Relaxed structures: Pnma GeSe(100) on Pnma Sn2S3(001)

2 cells of GeSe(100) on 1 of Sn2S3(001), with [010] along [010]; the film is strained by −0.8% and −2.1% in the plane and +0.8% along its normal. The learned potential PET-MAD placed the film on the substrate, for up to three pairs of terminations. DFT then relaxed up to 6 Å on each side of the interface, with the rest of the substrate held and the rest of the film rigid, and the same atoms of each slab alone.

The interface (20 Ge, 24 S, 20 Se and 16 Sn atoms), relaxed in r2SCAN+rVV10:
80
Lattice="3.7552 0 0 0 8.9544 0 0 0 69.12" pbc="T T F"
S 2.814 7.045 7.235
Sn 0.939 8.735 7.949
S 0.934 4.22 8.704
Sn 2.815 5.845 9.442
S 2.813 1.445 10.218
S 0.938 7.45 10.243
Sn 0.938 3.029 10.968
S 2.816 4.663 11.732
Sn 2.816 0.17 12.612
S 0.939 1.918 13.231
S 0.939 6.395 14.298
Sn 2.816 4.647 14.917
S 2.816 0.178 15.789
Sn 0.939 7.49 16.558
S 0.939 3.023 17.236
S 2.816 5.931 17.345
Sn 2.816 1.464 18.022
S 0.939 8.777 18.792
Sn 0.939 4.308 19.664
S 2.816 2.559 20.282
S 2.816 7.037 21.35
Sn 0.939 8.785 21.968
S 0.939 4.3 22.84
Sn 2.816 5.942 23.61
S 2.816 1.454 24.287
S 0.939 7.5 24.397
Sn 0.939 3.013 25.074
S 2.816 4.655 25.843
Sn 2.816 0.17 26.715
S 0.939 1.918 27.334
S 0.939 6.395 28.401
Sn 2.816 4.647 29.02
S 2.817 0.183 29.874
Sn 0.939 7.507 30.662
S 0.94 3.015 31.348
S 2.817 5.933 31.439
Sn 2.818 1.411 32.128
S 0.94 8.745 32.907
Sn 0.941 4.332 33.686
S 2.818 2.623 34.319
Ge 2.831 1.131 37.037
Ge 2.832 5.62 36.975
Se 0.954 7.331 37.169
Se 0.953 2.851 37.292
Se 2.831 0.603 39.536
Se 2.832 5.106 39.462
Ge 0.953 7.839 39.704
Ge 0.953 3.391 39.762
Ge 2.846 2.377 42.506
Ge 2.846 6.854 42.506
Se 0.965 0.683 42.766
Se 0.965 5.16 42.766
Se 2.844 2.921 45.025
Se 2.844 7.398 45.025
Ge 0.965 0.141 45.284
Ge 0.965 4.618 45.284
Ge 2.839 1.178 48
Ge 2.839 5.655 48
Se 0.964 2.872 48.265
Se 0.964 7.349 48.265
Se 2.843 0.633 50.515
Se 2.843 5.111 50.515
Ge 0.966 3.413 50.779
Ge 0.966 7.89 50.779
Ge 2.846 2.377 53.496
Ge 2.846 6.854 53.496
Se 0.965 0.683 53.757
Se 0.965 5.16 53.757
Se 2.844 2.921 56.015
Se 2.844 7.398 56.015
Ge 0.965 0.141 56.275
Ge 0.965 4.618 56.275
Ge 2.808 1.173 59.132
Ge 2.808 5.651 59.132
Se 0.935 2.893 59.327
Se 0.935 7.37 59.327
Se 2.814 0.64 61.619
Se 2.814 5.118 61.619
Ge 0.935 3.401 61.814
Ge 0.935 7.878 61.814

The slab of Pnma Sn2S3(001) alone (24 S and 16 Sn atoms), relaxed in r2SCAN+rVV10:
40
Lattice="3.7552 0 0 0 8.9544 0 0 0 40.32" pbc="T T F"
S 2.814 7.045 6.582
Sn 0.939 8.735 7.296
S 0.934 4.22 8.05
Sn 2.815 5.845 8.788
S 2.813 1.445 9.564
S 0.938 7.45 9.589
Sn 0.938 3.029 10.314
S 2.816 4.663 11.078
Sn 2.816 0.17 11.959
S 0.939 1.918 12.577
S 0.939 6.395 13.645
Sn 2.816 4.647 14.263
S 2.816 0.178 15.135
Sn 0.939 7.49 15.905
S 0.939 3.023 16.582
S 2.816 5.931 16.692
Sn 2.816 1.464 17.369
S 0.939 8.777 18.138
Sn 0.939 4.308 19.01
S 2.816 2.559 19.629
S 2.816 7.037 20.696
Sn 0.939 8.785 21.315
S 0.939 4.3 22.186
Sn 2.816 5.942 22.956
S 2.816 1.454 23.633
S 0.939 7.5 23.743
Sn 0.939 3.013 24.42
S 2.816 4.655 25.19
Sn 2.816 0.17 26.061
S 0.939 1.918 26.68
S 0.939 6.395 27.748
Sn 2.816 4.647 28.366
S 2.817 0.176 29.254
Sn 0.939 7.491 30.013
S 0.939 2.958 30.735
S 2.817 5.91 30.78
Sn 2.817 1.362 31.547
S 0.939 8.688 32.278
Sn 0.941 4.245 33.03
S 2.818 2.56 33.753

The strained slab of Pnma GeSe(100) alone (20 Ge and 20 Se atoms), relaxed in r2SCAN+rVV10:
40
Lattice="3.7552 0 0 0 8.9544 0 0 0 38.4" pbc="T T F"
Ge 2.874 1.131 6.81
Ge 2.875 5.606 6.808
Se 0.997 2.852 6.996
Se 0.997 7.328 6.996
Se 2.874 0.62 9.286
Se 2.873 5.096 9.284
Ge 0.996 3.372 9.49
Ge 0.997 7.85 9.49
Ge 2.869 2.346 12.323
Ge 2.869 6.823 12.323
Se 0.988 0.651 12.584
Se 0.988 5.129 12.584
Se 2.866 2.889 14.842
Se 2.866 7.367 14.842
Ge 0.988 0.11 15.102
Ge 0.988 4.587 15.102
Ge 2.862 1.147 17.818
Ge 2.862 5.624 17.818
Se 0.987 2.841 18.083
Se 0.987 7.318 18.083
Se 2.865 0.602 20.333
Se 2.865 5.079 20.333
Ge 0.989 3.382 20.597
Ge 0.989 7.859 20.597
Ge 2.869 2.346 23.314
Ge 2.869 6.823 23.314
Se 0.988 0.651 23.574
Se 0.988 5.129 23.574
Se 2.866 2.889 25.833
Se 2.866 7.367 25.833
Ge 0.988 0.11 26.093
Ge 0.988 4.587 26.093
Ge 2.831 1.142 28.949
Ge 2.831 5.619 28.949
Se 0.957 2.862 29.145
Se 0.957 7.339 29.145
Se 2.837 0.609 31.437
Se 2.837 5.086 31.437
Ge 0.958 3.369 31.632
Ge 0.958 7.846 31.632
